Relaxed surfaces of SbTe4Cs3 (Pnma)

Miller indices refer to the conventional cell with roughly a = 11.0 Å, b = 12.5 Å, c = 10.9 Å. A slab's termination, or an adsorbate's site, needn't be the most stable one. Unless it was free, the lattice is the bulk crystal's, which may come from another functional.

A (111) slab (24 Cs, 8 Sb and 32 Te atoms), relaxed in r2SCAN+rVV10 with the first 22 atoms held:
64
Lattice="15.4324 0 0 -7.2945 14.7838 0 0 0 29.4825" pbc="T T F"
Te 3.873 2.405 12.521
Te 2.816 9.62 12.81
Te 6.497 12.053 13.235
Cs -5.184 13.633 13.313
Cs 4.341 6.166 13.437
Cs 9.174 9.244 13.428
Te -0.331 1.721 13.642
Te 10.232 1.736 13.618
Cs 12.854 4.819 13.6
Te -1.618 11.857 13.557
Cs -0.138 8.456 14.717
Cs 6.589 1.035 14.766
Te 6.782 7.77 15.841
Cs 9.03 4.672 15.883
Te -3.781 7.755 15.865
Te 0.774 12.418 15.925
Cs 2.11 3.325 16.046
Cs 12.71 0.247 16.055
Cs 4.341 10.641 16.17
Te 8.092 12.222 16.247
Te -3.659 14.654 16.672
Te 2.578 7.086 16.962
Cs -0.967 5.124 8.63
Te -0.618 11.819 9.166
Te 0.957 1.963 9.308
Te 4.307 11.751 9.266
Cs 1.722 8.923 9.389
Cs 10.146 7.467 9.597
Cs -3.119 14.574 9.644
Cs 5.318 4.466 9.694
Te 11.441 3.771 9.899
Te 7.642 1.442 10.087
Te -4.813 11.164 10.408
Cs 13.027 0.269 10.737
Te 6.461 8.103 10.893
Sb -2.197 10.737 11.08
Te -1.707 8.016 11.175
Sb 9.297 3.097 11.434
Sb 5.076 10.439 11.497
Sb 1.288 2.931 11.83
Te 0.824 5.639 11.838
Cs 1.716 13.148 11.984
Te 8.052 5.47 12.134
Te -1.601 4.021 17.348
Cs -2.559 11.126 17.498
Te 5.627 3.852 17.645
Sb 5.163 6.56 17.652
Sb -2.846 6.394 18.049
Sb -5.919 13.835 17.985
Te 8.158 1.475 18.307
Sb 1.354 13.537 18.402
Te -0.01 1.388 18.589
Cs 8.857 9.222 18.746
Te 3.97 13.11 19.074
Te -1.191 8.049 19.396
Te 10.442 5.72 19.583
Cs 1.133 5.024 19.789
Cs 2.276 9.701 19.838
Cs 11.738 2.024 19.886
Cs 4.729 0.568 20.094
Te 5.494 7.528 20.174
Te -5.15 12.523 20.216
Te -0.225 12.456 20.316
Cs 7.418 4.367 20.853

A (101) slab (24 Cs, 8 Sb and 32 Te atoms), relaxed in r2SCAN+rVV10:
64
Lattice="12.6174 0 0 0 15.4324 0 0 0 32.5633" pbc="T T F"
Te 9.463 4.373 8.531
Cs 9.463 10.299 8.557
Te 7.178 14.392 9.553
Te 11.748 14.392 9.553
Te 7.201 7.749 10.318
Te 11.725 7.749 10.318
Sb 9.463 6.258 10.424
Cs 6.973 2.777 10.934
Cs 11.953 2.777 10.934
Sb 9.463 14.168 10.987
Cs 0.451 11.113 11.097
Cs 5.857 11.113 11.097
Cs 3.154 0.35 11.213
Te 3.154 4.112 11.624
Te 3.154 8.578 11.802
Te 9.463 11.689 12.135
Te 9.463 5.07 12.93
Te 9.463 0.585 12.956
Te 3.154 12.831 13.232
Cs 0.488 6.333 13.512
Cs 5.821 6.333 13.512
Sb 3.154 10.164 13.994
Sb 3.154 3.199 14.194
Cs 9.463 8.682 14.282
Cs 6.867 13.541 14.482
Cs 12.059 13.541 14.482
Te 0.893 1.724 14.559
Te 5.416 1.724 14.559
Te 0.835 9.749 15.401
Te 5.474 9.749 15.401
Cs 9.463 2.612 15.908
Te 3.154 5.268 15.947
Te 9.463 11.851 16.617
Cs 3.154 14.507 16.655
Te 7.144 7.37 17.163
Te 11.782 7.37 17.163
Te 7.201 15.395 18.005
Te 11.725 15.395 18.005
Cs 0.558 3.578 18.081
Cs 5.751 3.578 18.081
Cs 3.154 8.437 18.282
Sb 9.463 13.92 18.369
Sb 9.463 6.955 18.569
Cs 6.796 10.786 19.051
Cs 12.13 10.786 19.051
Te 9.463 4.288 19.331
Te 3.154 1.102 19.607
Te 3.154 12.049 19.633
Te 3.154 5.43 20.428
Te 9.463 8.541 20.761
Te 9.463 13.007 20.939
Cs 9.463 1.337 21.35
Cs 6.76 6.006 21.467
Cs 12.166 6.006 21.467
Sb 3.154 2.951 21.577
Cs 0.665 14.342 21.63
Cs 5.644 14.342 21.63
Sb 3.154 10.862 22.139
Te 0.892 9.37 22.245
Te 5.416 9.37 22.245
Te 0.869 2.727 23.011
Te 5.44 2.727 23.011
Cs 3.154 6.82 24.006
Te 3.154 12.746 24.032
